Relaxed structures: Im-3m Fe(111) on P-3m1 Co2AlSi2(0001)

1 cell of Fe(111) on 1 of Co2AlSi2(0001), with [1-10] along [11-20]; the film is strained by −3.8% and −3.8% in the plane and +4.2% along its normal. The learned potential PET-MAD placed the film on the substrate, for up to three pairs of terminations. DFT then relaxed up to 6 Å on each side of the interface, with the rest of the substrate held and the rest of the film rigid, and the same atoms of each slab alone.

The interface (Al3Co6Fe14Si6), relaxed in r2SCAN+rVV10:
29
Lattice="3.8839 0 0 -1.9419 3.3635 0 0 0 38.4" pbc="T T F"
Si 0 2.247 7.08
Co 1.943 1.126 7.823
Al 0 0.006 8.492
Co 0 2.248 9.367
Si 1.942 1.126 10.158
Si -0.001 2.244 11.594
Co 1.942 1.121 12.43
Al 0 0 13.171
Co 0 2.242 13.913
Si 1.943 1.121 14.76
Si 0.001 2.244 16.166
Co 1.945 1.122 17.006
Al 0.002 0.001 17.66
Co 0.003 2.244 18.525
Si 1.943 1.124 19.409
Fe 0.001 0.003 20.181
Fe 0.003 2.244 21.002
Fe 1.945 1.123 21.883
Fe 0.005 0.001 22.71
Fe 0.004 2.244 23.546
Fe 1.947 1.122 24.432
Fe 0.004 0.002 25.271
Fe 0.004 2.244 26.11
Fe 1.946 1.123 26.968
Fe 0.004 0.002 27.827
Fe 0.004 2.244 28.686
Fe 1.946 1.123 29.544
Fe 0.004 0.002 30.403
Fe 0.004 2.244 31.261

The strained slab of Im-3m Fe(111) alone (Fe14), relaxed in r2SCAN+rVV10:
14
Lattice="3.8839 0 0 -1.9419 3.3635 0 0 0 25.6" pbc="T T F"
Fe 3.882 0.003 7.347
Fe -0.002 2.244 8.203
Fe 1.942 1.122 8.893
Fe 0 0.001 9.851
Fe 0.001 2.243 10.695
Fe 1.943 1.121 11.539
Fe 0.002 0 12.409
Fe 0.004 2.241 13.229
Fe 1.946 1.12 14.088
Fe -1.938 3.362 14.947
Fe 0.004 2.241 15.805
Fe 1.946 1.12 16.664
Fe -1.938 3.362 17.523
Fe 0.004 2.241 18.381
